Relaxed point defects in Cu7BiSc6O14 (R-3)

Each is one defect in a periodic cell, named by the atoms that it adds and removes. Nearby atoms may have rearranged, and its site needn't be the most stable one. Unless it was free, the lattice is the bulk crystal's, which may come from another functional.

Cu in place of one Bi atom (Bi3Cu29O56Sc24, charge -2), loosely relaxed in r2SCAN:
112
Lattice="0 10.0216 5.6952 8.679 -5.0108 5.6952 8.679 5.0108 -5.6952" pbc="T T T"
Cu 8.684 5.009 -5.68
O 8.682 5.008 -3.852
Bi 4.335 2.5 -2.823
Sc 9.878 3.577 -2.842
Sc 6.844 4.691 -2.844
Sc 9.322 6.761 -2.842
Bi 8.68 10.021 -2.823
O 8.037 3.23 -1.851
O 7.46 6.457 -1.851
O 10.972 2.1 -1.787
O 5.019 4.488 -1.788
O 10.542 5.342 -1.85
O 10.06 8.441 -1.784
Cu 5.656 0.996 0.041
Cu 14.325 0.996 0.034
Cu 2.373 2.125 0.041
Cu 11.049 2.125 0.031
Cu 8.026 3.173 -0.026
Cu 4.994 4.408 0.029
Cu 13.663 4.395 0.043
Cu 10.595 5.361 -0.026
Cu 7.41 6.496 -0.026
Cu 4.33 7.492 0.005
Cu 9.999 8.505 0.033
Cu 6.716 9.635 0.041
Cu 9.337 11.913 0.039
Cu 8.683 5.016 1.654
O 2.974 -0.926 1.783
O 11.66 -0.943 1.786
O 8.677 0.025 1.842
O 14.231 1.059 1.845
O 11.153 2.171 1.837
O 16.678 3.048 1.792
O 8.018 3.097 1.792
O 4.984 4.285 1.836
O 2.036 5.404 1.784
O 10.67 5.392 1.791
O 7.351 6.54 1.791
O 4.366 7.501 1.839
O 12.997 7.5 1.837
O 9.901 8.571 1.839
O 12.343 10.554 1.785
O 9.326 11.79 1.849
O 6.381 12.916 1.793
O 5.567 1.082 1.852
O 2.485 2.177 1.851
O 13.638 4.277 1.853
O 6.837 9.669 1.85
Bi 4.34 -2.503 2.847
Sc 9.863 -1.396 2.833
Sc 6.853 -0.281 2.837
Sc 14.174 6.077 2.833
Sc 2.544 7.186 2.831
Sc 5.011 9.235 2.832
Sc 13.635 9.232 2.834
Sc 3.73 0.782 2.857
Sc 12.355 0.776 2.855
Sc 9.301 1.879 2.886
Sc 14.814 2.834 2.854
Sc 6.259 2.927 2.886
Sc 3.176 3.945 2.858
Sc 11.695 3.953 2.887
Sc 5.656 6.036 2.888
Sc 11.082 7.113 2.886
Sc 8.086 8.149 2.885
Sc 10.508 10.308 2.86
Sc 7.498 11.407 2.855
O 10.534 0.332 3.845
O 3.702 5.743 3.848
O 3.136 8.954 3.848
O 11.803 8.953 3.848
O 10.959 -2.898 3.92
O 8.036 -1.762 3.855
O 5.02 -0.532 3.917
O 7.458 1.451 3.864
O 4.342 2.515 3.864
O 13.009 2.5 3.865
O 15.297 4.61 3.916
O 12.373 5.731 3.864
O 0.693 6.99 3.917
O 6.207 7.847 3.863
O 14.869 7.837 3.855
O 8.688 10.011 3.868
O 5.718 10.94 3.917
O 14.38 10.946 3.912
O 10.091 3.385 3.965
O 6.565 4.599 3.965
O 9.38 7.042 3.962
Cu 8.028 -1.866 5.669
Cu 10.639 0.386 5.657
Cu 7.37 1.523 5.676
Cu 4.338 2.535 5.699
Cu 9.985 3.508 5.746
Cu 6.723 4.63 5.747
Cu 3.7 5.62 5.66
Cu 12.351 5.615 5.676
Cu 9.327 6.894 5.744
Cu 6.322 7.895 5.675
Cu 14.966 7.884 5.669
Cu 3.039 9.022 5.66
Cu 11.704 9.016 5.659
Cu 8.692 10.004 5.704
O 7.313 1.565 7.497
O 12.348 5.546 7.496
O 6.392 7.919 7.495
O 9.894 3.576 7.563
O 6.832 4.676 7.564
O 9.314 6.777 7.561
Sc 8.038 3.262 8.553
Sc 10.514 5.33 8.552
Sc 7.489 6.439 8.556
O 8.681 5.01 9.576

Cu in place of one Bi atom (Bi3Cu29O56Sc24, charge -1, atomic moments summing to 1 μB), loosely relaxed in r2SCAN:
112
Lattice="0 10.0216 5.6952 8.679 -5.0108 5.6952 8.679 5.0108 -5.6952" pbc="T T T"
Cu 8.69 5.005 -5.678
O 8.683 4.995 -3.845
Sc 9.324 6.756 -2.853
Sc 9.883 3.573 -2.835
Sc 6.846 4.677 -2.837
O 10.555 5.349 -1.85
O 10.983 2.089 -1.785
O 8.044 3.218 -1.819
O 5.015 4.469 -1.781
O 7.459 6.453 -1.846
O 10.043 8.445 -1.787
Cu 5.665 1.001 0.039
Cu 14.321 0.989 0.035
Cu 2.367 2.132 0.025
Cu 11.069 2.109 0.032
Cu 8.049 3.206 0.007
Cu 4.979 4.401 0.037
Cu 13.649 4.403 0.027
Cu 10.649 5.374 -0.037
Cu 7.342 6.498 -0.031
Cu 4.348 7.474 0.017
Cu 12.996 7.518 -0.002
Cu 9.991 8.498 0.032
Cu 6.718 9.603 0.03
Cu 9.332 11.907 0.045
O 2.969 -0.92 1.781
O 11.655 -0.936 1.782
O 8.682 0.056 1.834
O 14.238 1.045 1.848
O 5.591 1.106 1.848
O 2.482 2.18 1.838
O 11.167 2.176 1.842
O 16.68 3.027 1.777
O 8.086 3.292 1.827
O 4.979 4.295 1.847
O 13.64 4.276 1.84
O 10.65 5.329 1.784
O 2.045 5.412 1.781
O 7.323 6.473 1.79
O 12.985 7.491 1.833
O 9.891 8.545 1.842
O 6.837 9.649 1.843
O 12.335 10.535 1.799
O 6.402 12.908 1.795
O 4.36 7.495 1.851
O 9.324 11.785 1.859
Cu 8.745 5.195 1.998
Sc 9.86 -1.39 2.821
Sc 6.863 -0.271 2.839
Sc 3.739 0.79 2.832
Sc 14.827 2.829 2.831
Sc 14.187 6.075 2.826
Sc 2.523 7.195 2.838
Sc 4.994 9.24 2.83
Sc 13.639 9.233 2.844
Sc 12.363 0.763 2.858
Sc 9.319 1.892 2.886
Sc 6.253 2.946 2.886
Sc 3.16 3.94 2.854
Sc 11.748 3.921 2.921
Sc 5.596 6.035 2.93
Sc 11.111 7.121 2.883
Sc 8.066 8.169 2.885
Sc 10.508 10.306 2.856
Sc 7.494 11.405 2.858
Bi 4.336 12.513 2.854
O 8.042 -1.759 3.842
O 10.53 0.344 3.841
O 7.469 1.486 3.845
O 3.128 8.961 3.847
O 10.957 -2.89 3.901
O 5.021 -0.526 3.9
O 4.346 2.519 3.858
O 13.031 2.486 3.875
O 15.303 4.602 3.904
O 3.68 5.738 3.865
O 12.374 5.73 3.851
O 9.336 6.913 3.876
O 0.679 6.978 3.922
O 6.207 7.846 3.859
O 14.864 7.833 3.858
O 11.782 8.922 3.85
O 8.685 9.981 3.867
O 5.717 10.938 3.914
O 14.375 10.952 3.911
O 10.106 3.399 3.961
O 6.568 4.613 3.967
Cu 8.034 -1.891 5.653
Cu 10.637 0.399 5.655
Cu 7.37 1.569 5.664
Cu 9.981 3.514 5.742
Cu 6.728 4.635 5.749
Cu 3.675 5.598 5.677
Cu 12.353 5.617 5.663
Cu 9.3 6.818 5.678
Cu 6.331 7.896 5.672
Cu 14.981 7.883 5.67
Cu 3.029 9.033 5.658
Cu 11.691 9.008 5.66
Cu 8.697 10.012 5.7
O 7.302 1.584 7.485
O 12.342 5.535 7.48
O 9.311 6.78 7.51
O 6.403 7.932 7.489
O 9.884 3.576 7.558
O 6.824 4.675 7.564
Bi 8.676 0.005 8.537
Sc 10.509 5.336 8.54
Sc 7.489 6.442 8.547
Bi 4.348 7.518 8.526
Sc 8.036 3.267 8.562
O 8.682 5.022 9.574

Sc in place of one O atom (Bi4Cu28O55Sc25, charge +1), loosely relaxed in r2SCAN:
112
Lattice="0 10.0216 5.6952 8.679 -5.0108 5.6952 8.679 5.0108 -5.6952" pbc="T T T"
O 8.682 5.018 -3.881
Sc 9.845 3.575 -2.87
Sc 9.312 6.776 -2.891
Sc 6.853 4.704 -2.807
Bi 8.682 10.036 -2.712
O 10.573 5.337 -1.904
O 7.484 6.498 -1.869
O 8.043 3.259 -1.814
O 5.009 4.468 -1.781
O 10.127 8.406 -1.81
O 10.765 2.086 -1.698
Bi 13.034 2.543 -1.336
Cu 10.702 5.442 -0.092
Cu 7.371 6.54 -0.062
Cu 2.444 2.065 -0.033
Cu 8.077 3.088 -0.004
Cu 5.019 4.38 0.025
Cu 13.806 4.803 0.026
Cu 10.091 8.527 -0.002
Cu 6.656 9.688 0.038
Cu 9.273 11.956 0.027
Cu 14.545 0.712 0.123
Cu 10.704 2.072 0.129
Cu 5.561 0.869 0.347
O 2.978 -1.018 1.746
O 10.761 5.459 1.729
O 7.304 6.617 1.747
O 12.386 10.679 1.733
O 11.648 -0.889 1.776
O 8.706 0.009 1.833
O 2.46 2.17 1.773
O 8.02 3.045 1.81
O 16.703 3.123 1.779
O 5.016 4.324 1.83
O 13.674 4.348 1.811
O 1.975 5.427 1.81
O 4.348 7.552 1.833
O 13.037 7.571 1.784
O 9.939 8.631 1.801
O 6.807 9.752 1.85
O 9.3 11.806 1.834
O 6.429 12.942 1.799
O 14.252 1.051 1.888
O 11.121 2.177 1.897
Sc 3.665 0.757 2.746
Sc 9.901 -1.413 2.837
Sc 6.884 -0.347 2.774
Sc 14.849 2.857 2.809
Sc 3.158 3.933 2.752
Sc 11.837 3.965 2.818
Bi 8.717 5.057 2.777
Sc 5.541 6.136 2.82
Sc 14.218 6.119 2.839
Sc 2.516 7.225 2.825
Sc 11.213 7.24 2.825
Sc 8.054 8.314 2.76
Sc 13.687 9.291 2.827
Sc 10.509 10.387 2.827
Bi 4.381 12.526 2.828
Sc 12.377 0.772 2.876
Sc 9.31 1.757 2.912
Sc 6.202 2.898 2.854
Sc 4.995 9.309 2.892
Sc 7.46 11.461 2.934
O 8.013 -1.772 3.829
O 7.407 1.436 3.818
O 4.359 2.491 3.756
O 13.023 2.55 3.839
O 3.698 5.719 3.805
O 12.372 5.784 3.826
O 6.254 7.882 3.825
O 14.895 7.869 3.839
O 3.105 9.012 3.82
O 11.83 9.031 3.826
O 10.99 -2.91 3.854
O 5.109 -0.241 3.854
O 10.53 0.33 3.884
O 10.046 3.508 3.887
O 6.664 4.635 3.875
O 15.249 4.622 3.92
O 9.37 7.024 3.854
O 0.699 7.057 3.914
O 8.686 10.013 3.851
O 14.547 10.806 3.991
O 5.678 10.993 4.003
Cu 4.359 2.501 5.624
Cu 3.627 5.435 5.596
Cu 12.378 5.628 5.637
Cu 6.568 8.061 5.612
Cu 2.947 9.295 5.61
Cu 8.023 -1.795 5.654
Cu 10.57 0.406 5.695
Cu 7.31 1.457 5.658
Cu 13.019 2.586 5.683
Cu 10.041 3.542 5.698
Cu 6.746 4.588 5.688
Cu 9.317 6.974 5.674
Cu 15.032 7.957 5.668
Cu 11.718 9.091 5.651
Cu 8.639 10.02 5.692
Sc 4.368 7.564 7.192
O 6.349 7.858 7.447
O 7.364 1.533 7.489
O 9.907 3.569 7.502
O 6.83 4.689 7.495
O 12.372 5.545 7.451
O 9.309 6.825 7.49
Sc 8.056 3.275 8.51
Sc 10.518 5.349 8.451
Sc 7.508 6.423 8.535
O 8.716 5.02 9.518
Cu 8.678 4.995 11.361

Sc in place of one O atom (Bi4Cu28O55Sc25, charge +3), loosely relaxed in r2SCAN:
112
Lattice="0 10.0216 5.6952 8.679 -5.0108 5.6952 8.679 5.0108 -5.6952" pbc="T T T"
O 8.718 4.999 -3.87
Sc 9.885 3.552 -2.878
Sc 6.877 4.66 -2.845
Sc 9.348 6.75 -2.83
Bi 13.025 2.468 -2.548
O 10.893 2.056 -1.764
O 8.069 3.22 -1.824
O 4.998 4.364 -1.845
O 10.567 5.301 -1.817
O 7.484 6.406 -1.792
O 10.128 8.364 -1.762
Cu 12.13 7.189 -0.061
Cu 8.705 0.059 0.03
Cu 14.469 0.834 -0.013
Cu 5.593 1.058 -0.019
Cu 10.913 2.044 0.049
Cu 2.577 2.162 0.012
Cu 8.105 3.166 0.005
Cu 4.973 4.322 -0.011
Cu 10.501 5.323 0.012
Cu 7.434 6.396 0.048
Cu 4.34 7.51 0.044
Cu 9.993 8.439 0.027
Cu 6.712 9.638 0.045
Cu 9.258 11.949 0.003
Cu 13.797 4.478 0.095
O 13.127 7.434 1.601
O 11.583 -0.844 1.711
O 6.505 12.923 1.701
O 14.262 1.036 1.812
O 5.576 1.058 1.81
O 2.566 2.154 1.849
O 16.693 3.001 1.83
O 8.077 3.12 1.839
O 4.97 4.326 1.823
O 10.543 5.334 1.85
O 2.076 5.41 1.838
O 9.882 8.57 1.832
O 9.33 11.769 1.816
O 3.123 -1.066 1.891
O 8.641 0.069 1.89
O 11.11 2.138 1.859
O 13.636 4.22 1.875
O 7.358 6.468 1.887
O 4.37 7.489 1.891
O 6.822 9.657 1.867
O 12.422 10.665 1.855
Sc 6.18 2.858 2.579
Sc 12.407 0.735 2.842
Sc 11.803 3.854 2.829
Sc 11.156 7.181 2.792
Sc 13.68 9.2 2.768
Sc 10.518 10.338 2.822
Sc 9.93 -1.366 2.855
Sc 6.829 -0.252 2.907
Sc 3.72 0.731 2.861
Sc 9.321 1.767 2.932
Sc 14.871 2.775 2.905
Sc 3.137 3.934 2.897
Sc 14.109 5.978 2.931
Sc 5.524 6.086 2.908
Sc 2.515 7.197 2.913
Sc 8.036 8.269 2.855
Sc 4.981 9.263 2.889
Sc 7.499 11.446 2.862
Bi 8.678 5.006 3.111
O 14.961 7.728 3.711
O 12.326 5.72 3.831
O 11.862 8.885 3.773
O 14.571 10.736 3.836
O 11.097 -2.841 3.874
O 8.064 -1.697 3.913
O 10.538 0.347 3.903
O 13.015 2.463 3.887
O 15.279 4.605 3.915
O 3.702 5.742 3.918
O 0.626 7.033 3.876
O 9.422 7.05 3.948
O 6.218 7.841 3.94
O 3.139 8.962 3.93
O 8.695 10.009 3.878
O 5.647 11.049 3.851
O 5.066 -0.425 3.984
O 4.472 2.515 3.981
O 10.113 3.384 3.982
O 7.322 1.623 4.084
O 6.465 4.432 4.137
Sc 6.035 2.924 5.515
Cu 15.122 7.818 5.564
Cu 11.733 9.061 5.592
Cu 8.03 -1.743 5.732
Cu 10.573 0.418 5.722
Cu 12.345 5.484 5.65
Cu 3.709 5.779 5.736
Cu 17.297 9.987 5.683
Cu 10.079 3.466 5.788
Cu 7.08 5.536 5.761
Cu 9.245 6.936 5.754
Cu 6.293 7.889 5.764
Cu 3.16 8.936 5.751
Cu 7.796 0.947 5.948
O 6.712 4.17 7.112
O 12.321 5.431 7.466
O 9.95 3.611 7.581
O 9.321 6.831 7.565
O 6.311 7.955 7.591
Bi 13.058 7.52 8.289
Bi 8.627 0.059 8.432
Sc 8.118 3.355 8.544
Sc 10.576 5.359 8.616
Sc 7.547 6.606 8.639
O 8.664 5.046 9.527

Sc in place of one O atom (Bi4Cu28O55Sc25, charge +5), loosely relaxed in r2SCAN:
112
Lattice="0 10.0216 5.6952 8.679 -5.0108 5.6952 8.679 5.0108 -5.6952" pbc="T T T"
O 8.718 5.049 -3.847
Sc 9.876 3.561 -2.875
Sc 6.868 4.674 -2.853
Sc 9.311 6.76 -2.794
Bi 13.02 2.459 -2.522
O 9.825 8.71 -1.88
O 10.887 2.064 -1.779
O 8.06 3.232 -1.847
O 5 4.432 -1.842
O 10.549 5.364 -1.8
O 7.457 6.437 -1.801
Cu 17.288 0.042 0.021
Cu 8.682 0.082 0.012
Cu 14.484 0.825 -0.036
Cu 5.584 1.046 -0.008
Cu 10.918 2.044 0.032
Cu 8.097 3.117 -0.03
Cu 4.91 4.414 -0.017
Cu 10.558 5.426 0.021
Cu 7.367 6.437 0.029
Cu 12.351 7.26 0.044
Cu 4.329 7.472 0.031
Cu 9.849 8.611 -0.033
Cu 6.82 9.659 0.034
Cu 9.247 11.859 -0.017
Cu 2.465 2.225 0.083
Cu 13.738 4.548 0.115
O 11.594 -0.848 1.728
O 6.454 12.936 1.718
O 5.538 1.074 1.814
O 14.274 1.074 1.781
O 11.128 2.166 1.835
O 16.702 3.033 1.808
O 8.052 3.105 1.8
O 4.891 4.351 1.814
O 2.056 5.408 1.827
O 13.003 7.352 1.818
O 9.887 8.555 1.795
O 9.324 11.792 1.801
O 3.122 -1.058 1.928
O 8.629 0.076 1.878
O 2.521 2.205 1.934
O 13.67 4.325 1.919
O 10.57 5.367 1.851
O 7.329 6.48 1.867
O 4.336 7.499 1.883
O 6.797 9.665 1.858
O 12.432 10.67 1.861
Sc 6.141 2.899 2.459
Sc 13.652 9.174 2.748
Sc 9.932 -1.357 2.841
Sc 6.794 -0.272 2.833
Sc 12.423 0.759 2.799
Sc 11.783 3.872 2.837
Sc 8.027 8.281 2.835
Sc 10.501 10.34 2.805
Sc 7.494 11.45 2.848
Sc 3.698 0.738 2.89
Sc 9.352 1.795 2.852
Sc 14.863 2.788 2.892
Sc 3.119 3.974 2.942
Sc 5.513 6.116 2.897
Sc 2.513 7.213 2.931
Sc 11.115 7.194 2.86
Sc 4.97 9.274 2.909
Bi 8.679 5.025 3.057
Sc 14.04 5.974 3.145
O 14.969 7.722 3.738
O 0.585 6.875 3.848
O 11.838 8.922 3.794
O 14.585 10.696 3.809
O 11.032 -2.824 3.939
O 8.046 -1.668 3.904
O 10.545 0.372 3.893
O 13.026 2.489 3.873
O 15.459 4.616 3.897
O 12.244 5.682 3.933
O 3.693 5.757 3.927
O 6.206 7.836 3.926
O 8.689 10.014 3.86
O 5.662 11.035 3.873
O 5.073 -0.4 4.001
O 4.445 2.559 4.006
O 10.093 3.388 3.984
O 9.345 7.041 3.973
O 3.111 8.944 3.964
O 7.334 1.662 4.092
O 6.485 4.455 4.074
Sc 6.188 2.933 5.334
Cu 8.24 0.657 5.464
Cu 15.118 7.819 5.585
Cu 11.7 9.082 5.61
Cu 8.056 -1.848 5.703
Cu 10.71 0.413 5.703
Cu 12.276 5.508 5.737
Cu 3.718 5.779 5.743
Cu 6.291 7.85 5.746
Cu 10.067 3.464 5.803
Cu 9.207 6.916 5.779
Cu 3.118 8.913 5.787
Cu 7.081 5.5 5.857
O 6.748 3.972 7.06
O 12.307 5.462 7.538
O 9.905 3.59 7.612
O 9.315 6.829 7.589
O 6.302 7.947 7.574
Bi 8.623 0.058 8.285
Bi 13.042 7.533 8.384
Sc 8.116 3.377 8.653
Sc 10.571 5.373 8.656
Sc 7.539 6.626 8.651
O 8.662 5.064 9.567

Sc in place of one O atom (Bi4Cu28O55Sc25, charge -1, atomic moments summing to 1.7 μB), loosely relaxed in r2SCAN:
112
Lattice="0 10.0216 5.6952 8.679 -5.0108 5.6952 8.679 5.0108 -5.6952" pbc="T T T"
O 8.716 4.969 -3.902
Sc 9.932 3.541 -2.889
Sc 6.859 4.678 -2.885
Sc 9.3 6.757 -2.9
Bi 4.34 2.48 -2.492
O 11.157 2.088 -1.911
O 8.122 3.198 -1.872
O 10.474 5.323 -1.889
O 7.486 6.44 -1.854
O 9.948 8.565 -1.898
O 5.071 4.568 -1.809
Bi 13.768 3.899 -0.696
Cu 14.27 1.09 -0.073
Cu 11.259 2.227 -0.052
Cu 8.09 3.022 -0.07
Cu 10.695 5.281 -0.068
Cu 7.397 6.609 -0.054
Cu 9.868 8.599 -0.051
Cu 9.261 11.77 -0.054
Cu 5.373 1.142 0.043
Cu 2.955 2.212 -0.009
Cu 4.856 4.128 -0.005
Cu 4.334 7.434 0.02
Cu 7.012 9.564 0.02
Cu 12.984 5.695 0.755
O 7.98 2.905 1.735
O 16.622 2.921 1.694
O 2.2 5.458 1.707
O 11.693 -1.012 1.789
O 8.73 -0.022 1.767
O 14.269 1.064 1.786
O 2.48 2.142 1.846
O 11.179 2.218 1.816
O 5.022 4.267 1.832
O 10.856 5.387 1.771
O 7.274 6.63 1.753
O 4.336 7.511 1.849
O 13.018 7.492 1.83
O 9.909 8.559 1.79
O 6.845 9.649 1.827
O 12.379 10.623 1.777
O 9.338 11.774 1.776
O 3.158 -1.055 1.864
O 5.496 0.999 1.911
O 6.362 12.902 1.866
O 13.66 4.359 2.212
Sc 6.9 -0.36 2.634
Bi 8.685 4.97 2.607
Sc 12.409 0.724 2.73
Sc 9.895 -1.498 2.797
Sc 3.146 3.937 2.794
Sc 5.538 6.068 2.816
Sc 4.981 9.258 2.842
Sc 13.654 9.265 2.849
Sc 10.535 10.344 2.808
Sc 7.49 11.433 2.811
Sc 3.651 0.772 2.881
Sc 9.333 1.717 2.864
Sc 6.18 2.788 2.857
Sc 14.855 2.81 2.865
Sc 2.502 7.179 2.881
Sc 11.169 7.191 2.862
Sc 8.044 8.255 2.853
Sc 11.844 3.914 3.005
Sc 14.272 6.062 3.178
O 8.029 -1.815 3.719
O 14.251 11.021 3.749
O 10.561 0.302 3.797
O 7.453 1.362 3.826
O 4.333 2.584 3.828
O 6.752 4.606 3.835
O 0.611 6.821 3.81
O 9.316 6.865 3.837
O 11.786 8.95 3.837
O 8.738 10.01 3.822
O 10.805 -2.957 3.931
O 13.013 2.412 3.892
O 9.946 3.472 3.9
O 15.617 4.601 3.902
O 3.721 5.721 3.851
O 6.2 7.819 3.852
O 14.883 7.938 3.94
O 3.108 8.921 3.905
O 5.823 10.844 3.941
O 12.317 5.819 3.987
Cu 7.797 -1.966 5.551
Cu 10.818 0.392 5.592
Cu 7.04 1.404 5.64
Cu 8.797 10.02 5.641
Cu 4.42 2.889 5.657
Cu 9.922 3.555 5.722
Cu 6.682 4.584 5.662
Cu 3.768 5.596 5.658
Cu 9.326 6.744 5.66
Cu 6.105 7.846 5.662
Cu 3.195 8.968 5.725
Cu 11.774 8.975 5.668
Cu 17.231 9.96 5.666
Cu 12.252 5.725 5.794
Cu 14.985 7.998 5.755
O 7.117 1.607 7.494
O 9.881 3.536 7.545
O 6.792 4.629 7.481
O 9.271 6.719 7.473
O 6.15 7.866 7.48
O 12.322 5.547 7.593
Bi 8.681 -0.013 8.169
Sc 4.295 7.386 8.325
Sc 8.012 3.226 8.51
Sc 7.414 6.412 8.486
Sc 10.476 5.319 8.569
O 8.586 4.981 9.527

Sc in place of one O atom (Bi4Cu28O55Sc25, charge -3), loosely relaxed in r2SCAN:
112
Lattice="0 10.0216 5.6952 8.679 -5.0108 5.6952 8.679 5.0108 -5.6952" pbc="T T T"
O 8.698 4.972 -3.906
Sc 9.906 3.551 -2.85
Sc 6.824 4.678 -2.893
Sc 9.305 6.732 -2.862
Bi 4.33 2.49 -2.324
O 11.102 2.053 -1.941
O 8.08 3.195 -1.867
O 10.428 5.312 -1.853
O 9.961 8.595 -1.915
O 5.078 4.624 -1.806
O 7.459 6.444 -1.85
Bi 13.728 3.878 -0.71
Cu 14.264 1.099 -0.079
Cu 11.271 2.25 -0.061
Cu 7.952 3.005 -0.076
Cu 11.255 5.018 -0.116
Cu 7.311 6.64 -0.064
Cu 9.914 8.652 -0.074
Cu 9.262 11.779 -0.06
Cu 3.008 2.167 0.036
Cu 4.835 3.751 0.02
Cu 7.013 9.563 0.032
Cu 5.358 1.249 0.089
Cu 13.397 5.818 0.749
O 7.957 2.887 1.727
O 16.629 2.922 1.723
O 2.19 5.47 1.691
O 7.251 6.659 1.743
O 11.661 -0.966 1.759
O 8.699 -0.026 1.787
O 14.264 1.091 1.775
O 11.162 2.206 1.821
O 5.072 4.326 1.843
O 10.822 5.398 1.751
O 4.336 7.507 1.84
O 13.012 7.524 1.811
O 9.893 8.557 1.766
O 6.84 9.637 1.83
O 12.368 10.629 1.764
O 9.308 11.772 1.765
O 3.13 -1.056 1.872
O 2.429 2.103 1.875
O 6.379 12.908 1.854
O 5.505 0.957 1.993
O 13.701 4.393 2.228
Bi 8.694 4.972 2.529
Sc 12.409 0.713 2.738
Sc 3.164 3.924 2.7
Sc 9.904 -1.507 2.764
Sc 6.887 -0.362 2.755
Sc 9.337 1.719 2.846
Sc 5.545 6.066 2.842
Sc 11.167 7.172 2.808
Sc 4.971 9.265 2.847
Sc 13.64 9.274 2.833
Sc 10.515 10.346 2.796
Sc 7.464 11.434 2.802
Sc 3.628 0.743 2.931
Sc 6.174 2.79 2.861
Sc 14.853 2.813 2.864
Sc 11.836 3.937 2.903
Sc 2.505 7.184 2.869
Sc 8.034 8.252 2.865
Sc 14.283 6.056 3.269
O 8.071 -1.847 3.735
O 14.242 11.018 3.745
O 10.551 0.292 3.793
O 4.305 2.612 3.813
O 6.789 4.607 3.839
O 3.701 5.719 3.834
O 0.615 6.83 3.805
O 9.309 6.839 3.8
O 11.775 8.94 3.813
O 8.728 9.999 3.828
O 10.771 -2.979 3.914
O 7.501 1.417 3.858
O 12.992 2.448 3.872
O 9.946 3.515 3.863
O 15.639 4.599 3.923
O 6.205 7.82 3.876
O 14.866 7.964 3.943
O 3.094 8.919 3.916
O 5.837 10.803 3.945
O 12.315 5.833 3.978
Cu 7.89 -1.987 5.575
Cu 10.782 0.368 5.585
Cu 4.267 2.947 5.643
Cu 3.708 5.614 5.641
Cu 9.271 6.755 5.625
Cu 11.76 8.983 5.648
Cu 7.151 1.471 5.68
Cu 12.965 2.469 5.697
Cu 9.907 3.56 5.696
Cu 6.791 4.583 5.659
Cu 6.15 7.837 5.691
Cu 3.165 8.998 5.739
Cu 8.748 9.997 5.656
Cu 17.218 10.004 5.655
Cu 12.259 5.706 5.784
Cu 14.922 8.023 5.756
O 9.246 6.71 7.437
O 7.102 1.615 7.537
O 9.87 3.526 7.524
O 6.795 4.631 7.479
O 6.147 7.876 7.509
O 12.305 5.483 7.57
Bi 8.682 -0.024 8.161
Sc 4.269 7.401 8.34
Sc 8.012 3.231 8.51
Sc 10.482 5.33 8.541
Sc 7.41 6.424 8.495
O 8.587 4.981 9.517

Sc in place of one O atom (Bi4Cu28O55Sc25, charge +2, atomic moments summing to 0.9 μB), loosely relaxed in r2SCAN:
112
Lattice="0 10.0216 5.6952 8.679 -5.0108 5.6952 8.679 5.0108 -5.6952" pbc="T T T"
O 8.673 5.011 -3.877
Sc 9.844 3.577 -2.875
Sc 9.31 6.773 -2.886
Sc 6.848 4.7 -2.778
Bi 8.685 10.04 -2.739
O 10.578 5.332 -1.904
O 7.481 6.497 -1.86
O 8.056 3.246 -1.811
O 5.003 4.475 -1.774
O 10.121 8.409 -1.814
O 10.826 2.093 -1.71
Bi 13.031 2.541 -1.243
Cu 10.705 5.435 -0.092
Cu 7.365 6.565 -0.052
Cu 8.648 0.019 -0.003
Cu 2.44 2.071 -0.033
Cu 8.072 3.068 -0.003
Cu 5.004 4.403 0.035
Cu 13.819 4.825 0.019
Cu 10.075 8.529 -0.005
Cu 6.652 9.681 0.031
Cu 9.268 11.953 0.025
Cu 14.556 0.69 0.116
Cu 10.683 2.069 0.12
Cu 5.575 0.813 0.332
O 2.979 -1.035 1.747
O 10.775 5.459 1.727
O 12.395 10.696 1.734
O 11.648 -0.888 1.773
O 8.705 0.015 1.832
O 2.461 2.165 1.775
O 8.013 3.022 1.806
O 16.702 3.103 1.778
O 5.015 4.323 1.839
O 13.676 4.346 1.792
O 1.99 5.429 1.803
O 7.298 6.629 1.756
O 4.351 7.55 1.839
O 13.041 7.566 1.776
O 9.941 8.63 1.801
O 6.812 9.742 1.845
O 9.304 11.809 1.835
O 6.426 12.954 1.802
O 14.258 1.046 1.876
O 11.116 2.178 1.882
Sc 3.66 0.751 2.736
Sc 9.906 -1.414 2.834
Sc 6.886 -0.354 2.773
Sc 14.856 2.858 2.818
Sc 3.152 3.937 2.751
Sc 11.835 3.965 2.825
Bi 8.717 5.055 2.752
Sc 5.545 6.137 2.829
Sc 2.512 7.224 2.825
Sc 11.213 7.237 2.827
Sc 8.057 8.31 2.768
Sc 13.685 9.284 2.81
Sc 10.51 10.379 2.812
Bi 4.373 12.52 2.834
Sc 12.376 0.769 2.878
Sc 9.307 1.766 2.928
Sc 6.207 2.918 2.866
Sc 14.226 6.118 2.855
Sc 4.993 9.318 2.884
Sc 7.454 11.455 2.918
O 8.016 -1.77 3.833
O 5.085 -0.311 3.849
O 7.39 1.421 3.82
O 4.362 2.469 3.753
O 13.024 2.549 3.835
O 3.697 5.718 3.815
O 12.378 5.781 3.824
O 9.371 7.012 3.85
O 6.252 7.893 3.843
O 14.885 7.885 3.846
O 3.104 9.011 3.829
O 11.832 9.034 3.824
O 10.986 -2.908 3.856
O 10.53 0.334 3.879
O 10.044 3.513 3.883
O 6.681 4.642 3.882
O 15.259 4.622 3.913
O 0.694 7.047 3.912
O 8.699 10.024 3.852
O 14.5 10.849 3.982
O 5.687 10.99 4.002
Cu 4.346 2.496 5.618
Cu 3.613 5.422 5.599
Cu 12.386 5.626 5.637
Cu 6.587 8.1 5.625
Cu 2.944 9.33 5.611
Cu 8.034 -1.806 5.658
Cu 10.585 0.411 5.689
Cu 7.299 1.456 5.656
Cu 13.022 2.585 5.683
Cu 10.03 3.554 5.695
Cu 6.776 4.619 5.693
Cu 9.322 6.97 5.671
Cu 15.006 7.971 5.674
Cu 11.716 9.086 5.651
Sc 4.375 7.571 7.131
O 7.347 1.543 7.481
O 9.906 3.575 7.503
O 6.834 4.695 7.504
O 12.372 5.55 7.451
O 9.303 6.824 7.488
O 6.338 7.851 7.458
Sc 8.06 3.268 8.512
Sc 10.525 5.353 8.452
Sc 7.515 6.428 8.535
O 8.707 5.022 9.525
Cu 8.668 4.987 11.366
